Relaxed surfaces of SnCZr3 (Pm-3m)

Miller indices refer to the conventional cell with roughly a = 4.6 Å. A slab's termination, or an adsorbate's site, needn't be the most stable one. Unless it was free, the lattice is the bulk crystal's, which may come from another functional.

A (100) slab (3 C, 3 Sn and 9 Zr atoms), relaxed in r2SCAN with the first 5 atoms held:
15
Lattice="4.5629 0 0 0 4.5629 0 0 0 26.4072" pbc="T T F"
Zr 2.281 0 12.063
Zr 0 2.281 12.063
C 2.281 2.281 12.063
Sn 0 0 14.344
Zr 2.281 2.281 14.344
C 2.281 2.281 7.365
Zr 2.281 0 7.698
Zr 0 2.281 7.698
Sn 0 0 9.777
Zr 2.281 2.281 9.815
Zr 2.281 0 16.472
Zr 0 2.281 16.472
C 2.281 2.281 16.71
Sn 0 0 18.808
Zr 2.281 2.281 18.804

A (110) slab (5 C, 5 Sn and 15 Zr atoms), relaxed in r2SCAN with the first 13 atoms held:
25
Lattice="4.5629 0 0 0 6.4529 0 0 0 31.1322" pbc="T T F"
Sn 0 0 12.34
Zr 0 3.226 12.34
C 2.281 3.226 12.34
Zr 2.281 1.613 13.953
Zr 2.281 4.84 13.953
Zr 0 0 15.566
C 2.281 0 15.566
Sn 0 3.226 15.566
Zr 2.281 1.613 17.179
Zr 2.281 4.84 17.179
Sn 0 0 18.793
Zr 0 3.226 18.793
C 2.281 3.226 18.793
Zr 2.281 4.807 7.926
C 2.281 0.077 9.033
Zr 0 0.287 9.174
Sn 0 3.44 9.196
Zr 2.281 1.837 10.547
Zr 2.281 5.03 10.885
Zr 2.281 5.03 20.247
Zr 2.281 1.837 20.585
Sn 0 3.44 21.936
Zr 0 0.287 21.958
C 2.281 0.077 22.099
Zr 2.281 4.807 23.206

A (310) slab (8 C, 8 Sn and 24 Zr atoms), relaxed in r2SCAN with the first 12 atoms held:
40
Lattice="4.5629 0 0 0 14.4291 0 0 0 26.5433" pbc="T T F"
Zr 2.281 2.164 11.829
Zr 2.281 9.379 11.829
Zr 0 0 12.55
C 2.281 0 12.55
Sn 0 7.215 12.55
Zr 2.281 5.05 13.272
Zr 2.281 12.265 13.272
Sn 0 2.886 13.993
Zr 0 10.1 13.993
C 2.281 10.1 13.993
Zr 2.281 0.721 14.715
Zr 2.281 7.936 14.715
Zr 2.281 0.644 7.768
C 2.281 13.006 8.086
Sn 0 5.757 8.453
Zr 0 13.018 8.52
Zr 2.281 3.851 8.954
Zr 2.281 10.921 8.994
Zr 0 8.669 9.43
Sn 0 1.507 9.582
C 2.281 8.733 9.637
Zr 2.281 6.559 10.312
Zr 2.281 13.667 10.444
C 2.281 4.334 11.046
Sn 0 11.514 11.123
Zr 0 4.375 11.25
Zr 0 5.735 15.261
C 2.281 5.806 15.506
Sn 0 12.962 15.471
Zr 2.281 3.578 15.974
Zr 2.281 10.611 16.213
Zr 0 1.454 16.708
Sn 0 8.555 16.876
C 2.281 1.448 16.994
Zr 2.281 13.609 17.421
Zr 2.281 6.464 17.493
Sn 0 4.363 18.159
Zr 0 11.3 18.152
C 2.281 11.627 18.28
Zr 2.281 2.552 18.748

A (210) slab (6 C, 6 Sn and 18 Zr atoms), relaxed in r2SCAN with the first 10 atoms held:
30
Lattice="4.5629 0 0 0 10.2029 0 0 0 26.2232" pbc="T T F"
Zr 2.281 0 11.581
Zr 0 5.101 11.581
C 2.281 5.101 11.581
Zr 2.281 3.061 12.601
Sn 0 8.162 12.601
Zr 0 1.02 13.622
C 2.281 1.02 13.622
Zr 2.281 6.122 13.622
Sn 0 4.081 14.642
Zr 2.281 9.183 14.642
C 2.281 3.037 7.57
Zr 0 3.383 7.673
Zr 2.281 7.962 7.82
Sn 0 6.255 8.617
Zr 2.281 1.207 8.708
C 2.281 9.218 9.435
Zr 2.281 4.347 9.464
Zr 0 9.257 9.708
Sn 0 2.086 10.543
Zr 2.281 7.222 10.714
Zr 2.281 2.143 15.575
Zr 0 7.089 15.576
C 2.281 7.156 15.72
Zr 2.281 5.081 16.784
Sn 0 10.18 16.756
Zr 0 3.154 17.672
Zr 2.281 7.919 17.747
C 2.281 2.967 17.762
Zr 2.281 1 18.405
Sn 0 6.136 18.508
